Relaxed surfaces of La2IrO6 (P21/c)

Miller indices refer to the conventional cell with roughly a = 5.6 Å, b = 6.3 Å, c = 9.2 Å, beta = 122.5°. A slab's termination, or an adsorbate's site, needn't be the most stable one. Unless it was free, the lattice is the bulk crystal's, which may come from another functional.

A (10-2) slab (6 Ir, 12 La and 36 O atoms), relaxed in r2SCAN:
54
Lattice="6.2954 0 0 0 9.7934 0 0 0 27.29" pbc="T T F"
O 2.773 2.881 7.997
O 0.374 7.778 7.997
O 4.013 0.233 8.268
O 5.43 5.13 8.268
La 0.57 3.346 8.933
La 2.577 8.242 8.933
O 1.37 0.784 9.016
O 1.778 5.681 9.016
Ir 3.133 1.574 9.262
Ir 0.015 6.471 9.262
O 4.86 2.363 9.715
O 4.583 7.26 9.715
La 3.766 4.741 10.288
La 5.677 9.638 10.288
O 2.255 2.85 10.543
O 0.893 7.746 10.543
O 3.346 0.293 10.775
O 6.097 5.19 10.775
O 0.303 1.099 12.094
O 2.845 5.996 12.094
O 4.115 3.594 12.593
O 5.328 8.49 12.593
La 2.6 1.668 12.698
La 0.547 6.565 12.698
O 1.459 4.006 13.337
O 1.688 8.902 13.337
Ir 0 0 13.645
Ir 3.148 4.897 13.645
O 4.607 0.891 13.953
O 4.836 5.788 13.953
La 5.748 3.229 14.592
La 3.695 8.125 14.592
O 0.967 1.303 14.697
O 2.18 6.2 14.697
O 3.451 3.798 15.196
O 5.992 8.694 15.196
O 0.198 4.604 16.515
O 2.95 9.5 16.515
O 5.403 2.047 16.747
O 4.041 6.944 16.747
La 0.618 0.156 17.002
La 2.53 5.053 17.002
O 1.713 2.533 17.575
O 1.435 7.43 17.575
Ir 6.28 3.323 18.028
Ir 3.163 8.219 18.028
O 4.518 4.112 18.274
O 4.926 9.009 18.274
La 3.718 1.551 18.357
La 5.725 6.448 18.357
O 0.866 4.664 19.022
O 2.282 9.56 19.022
O 5.921 2.016 19.293
O 3.522 6.912 19.293

A (100) slab (6 Ir, 12 La and 36 O atoms), relaxed in r2SCAN:
54
Lattice="6.2954 0 0 0 9.0632 0 0 0 28.0782" pbc="T T F"
O 3.955 2.288 7.796
O 5.486 6.82 7.796
La 5.697 0.214 8.374
La 3.745 4.745 8.374
O 1.304 1.638 8.628
O 1.842 6.17 8.627
O 6.032 4.323 8.842
O 3.41 8.854 8.843
Ir 3.076 1.611 9.323
Ir 0.07 6.143 9.323
O 2.85 3.42 10.01
O 0.296 7.952 10.01
O 4.86 1.562 10.235
O 4.583 6.093 10.235
La 0.574 3.014 10.751
La 2.573 7.545 10.751
O 2.247 1.003 10.994
O 0.9 5.535 10.994
O 5.338 3.776 12.452
O 4.105 8.307 12.452
La 3.715 1.79 12.707
La 5.728 6.322 12.707
O 1.69 3.197 13.097
O 1.457 7.728 13.097
O 5.983 1.385 13.52
O 3.459 5.917 13.52
Ir 0 3.205 14.039
Ir 3.148 7.737 14.039
O 2.836 0.493 14.559
O 0.312 5.025 14.558
O 4.605 3.213 14.981
O 4.838 7.745 14.981
La 0.568 0.088 15.371
La 2.581 4.62 15.371
O 0.958 2.634 15.626
O 2.19 7.166 15.626
O 5.395 0.875 17.085
O 4.048 5.407 17.084
La 5.721 3.396 17.327
La 3.723 7.928 17.327
O 1.713 0.317 17.843
O 1.436 4.848 17.843
O 3.445 2.99 18.068
O 5.999 7.522 18.068
Ir 6.225 0.267 18.755
Ir 3.219 4.799 18.755
O 0.263 2.087 19.236
O 2.886 6.619 19.236
O 4.453 0.24 19.451
O 4.991 4.772 19.451
La 2.55 1.665 19.704
La 0.599 6.196 19.704
O 2.34 4.122 20.282
O 0.81 8.653 20.282

A (011) slab (6 Ir, 12 La and 36 O atoms), relaxed in r2SCAN:
54
Lattice="5.4763 0 0 -0.6286 9.9134 0 0 0 28.7228" pbc="T T F"
O 1.496 8.338 8.019
La 0.356 0.225 8.11
O 0.65 5.131 8.06
O 3.577 0.638 8.556
O 0.871 2.415 8.597
O 3.814 3.688 8.587
La 2.775 5.816 8.876
O 4.074 8.1 8.967
Ir 0.03 3.975 9.381
Ir 2.416 8.952 9.539
O 0.772 9.842 10.117
La 2.761 2.167 10.346
O 1.674 4.324 10.439
O 4.723 5.49 10.412
O 1.976 7.356 10.516
O 4.977 2.812 10.863
O 3.273 9.674 11.122
La -0.35 7.772 11.212
La 0.341 4.15 12.64
O 2.258 2.316 12.754
O 0.534 9.202 12.975
O 3.564 4.629 13.411
O 0.769 6.532 13.352
O 3.816 7.689 13.407
La 2.773 9.873 13.588
O 4.708 2.165 13.875
Ir 3.052 3.039 14.361
Ir 0 7.996 14.361
O 1.397 3.914 14.848
La 2.704 6.119 15.135
O 2.54 1.449 15.312
O 1.66 8.303 15.316
O 4.708 9.459 15.371
O 4.942 6.79 15.748
O 3.847 3.762 15.968
La 0.287 1.929 16.082
La 0.35 8.22 17.511
O 2.203 6.318 17.601
O 1.128 3.267 17.859
O 3.5 8.635 18.207
O 1.382 0.589 18.311
O 4.43 1.755 18.283
La 3.344 3.911 18.377
O 4.704 6.15 18.606
Ir 3.06 7.04 19.184
Ir 0.598 2.103 19.342
La 3.33 0.262 19.847
O 1.402 7.891 19.756
O 2.291 2.39 20.135
O 5.233 3.663 20.125
O 2.528 5.441 20.167
La 0.272 5.853 20.612
O -0.021 0.947 20.663
O 3.98 7.653 20.704

A (10-1) slab (4 Ir, 8 La and 24 O atoms), relaxed in r2SCAN:
36
Lattice="6.2954 0 0 0 7.6835 0 0 0 27.0718" pbc="T T F"
O 4.006 3.525 7.935
O 1.262 3.631 8.947
O 2.743 5.877 9.026
La 5.624 2.321 9.378
Ir 3.08 4.088 9.414
La 0.58 5.753 10.102
O 3.447 2.319 10.202
O 4.854 4.589 10.225
O 5.513 0.06 10.399
O 2.26 4.553 11.244
O 1.776 7.661 11.418
O 0.281 2.314 11.583
La 3.734 6.232 12.023
Ir 0.048 0.493 12.12
La 2.62 2.382 12.376
O 6.095 6.316 12.648
O 4.617 0.919 12.854
O 4.115 4.056 13.313
O 0.968 0.906 13.76
O 1.47 4.042 14.219
O 2.947 6.329 14.425
La 5.767 2.58 14.696
Ir 3.196 4.468 14.953
La 0.586 6.414 15.049
O 3.428 2.648 15.49
O 4.924 4.984 15.655
O 5.407 0.408 15.829
O 2.365 4.902 16.674
O 1.706 0.373 16.848
O 0.298 2.643 16.871
La 3.727 6.892 16.971
Ir 6.227 0.873 17.659
La 2.476 2.64 17.695
O 5.889 6.768 18.047
O 4.408 1.33 18.126
O 0.857 1.436 19.138
